Relaxed crystal structures

ZrAg3 (I4/mmm), relaxed in r2SCAN:
{"group": "I4/mmm", "cell": {"a": 4.394, "c": 7.609}, "sites": [["Zr", "2a", 0, 0, 0], ["Ag", "2b", 0, 0, 0.5], ["Ag", "4d", 0, 0.5, 0.25]]}

TiAg3 (I4/mmm), no spin, relaxed in r2SCAN:
{"group": "I4/mmm", "cell": {"a": 4.209, "c": 7.643}, "sites": [["Ti", "2a", 0, 0, 0], ["Ag", "2b", 0, 0, 0.5], ["Ag", "4d", 0, 0.5, 0.25]]}

PtAg3 (I4/mmm), relaxed in r2SCAN:
{"group": "I4/mmm", "cell": {"a": 4.084, "c": 7.987}, "sites": [["Pt", "2a", 0, 0, 0], ["Ag", "2b", 0, 0, 0.5], ["Ag", "4d", 0, 0.5, 0.25]]}
